Relaxed crystal structures

BaCu3InS4 (Ama2), relaxed in r2SCAN:
{"group": "Ama2", "cell": {"a": 10.557, "b": 10.765, "c": 6.683}, "sites": [["Ba", "4a", 0, 0, 0], ["Cu", "4b", 0.25, 0.1125, 0.2974], ["Cu", "8c", 0.1233, 0.2136, 0.5877], ["In", "4b", 0.25, 0.3653, 0.0888], ["S", "4b", 0.25, 0.0753, 0.7506], ["S", "4b", 0.25, 0.4056, 0.7295], ["S", "8c", 0.0737, 0.248, 0.2544]]}

LiCu3HfS4 (P-43m), relaxed in r2SCAN:
{"group": "P-43m", "cell": {"a": 5.578}, "sites": [["Li", "1b", 0.5, 0.5, 0.5], ["Hf", "1a", 0, 0, 0], ["Cu", "3d", 0.5, 0, 0], ["S", "4e", 0.2456, 0.2456, 0.2456]]}

LiCu3TiS4 (P-43m), relaxed in r2SCAN:
{"group": "P-43m", "cell": {"a": 5.474}, "sites": [["Li", "1b", 0.5, 0.5, 0.5], ["Ti", "1a", 0, 0, 0], ["Cu", "3d", 0.5, 0, 0], ["S", "4e", 0.2397, 0.2397, 0.2397]]}

LiCu3ZrS4 (P-43m), relaxed in r2SCAN:
{"group": "P-43m", "cell": {"a": 5.595}, "sites": [["Li", "1b", 0.5, 0.5, 0.5], ["Zr", "1a", 0, 0, 0], ["Cu", "3d", 0.5, 0, 0], ["S", "4e", 0.247, 0.247, 0.247]]}

LiCu3HfSe4 (P-43m), relaxed in r2SCAN:
{"group": "P-43m", "cell": {"a": 5.795}, "sites": [["Li", "1b", 0.5, 0.5, 0.5], ["Hf", "1a", 0, 0, 0], ["Cu", "3d", 0.5, 0, 0], ["Se", "4e", 0.2485, 0.2485, 0.2485]]}

LiCu3ZrSe4 (P-43m), relaxed in r2SCAN:
{"group": "P-43m", "cell": {"a": 5.812}, "sites": [["Li", "1b", 0.5, 0.5, 0.5], ["Zr", "1a", 0, 0, 0], ["Cu", "3d", 0.5, 0, 0], ["Se", "4e", 0.2496, 0.2496, 0.2496]]}

NaCu3HfSe4 (P-43m), relaxed in r2SCAN:
{"group": "P-43m", "cell": {"a": 5.959}, "sites": [["Na", "1b", 0.5, 0.5, 0.5], ["Hf", "1a", 0, 0, 0], ["Cu", "3d", 0.5, 0, 0], ["Se", "4e", 0.2394, 0.2394, 0.2394]]}
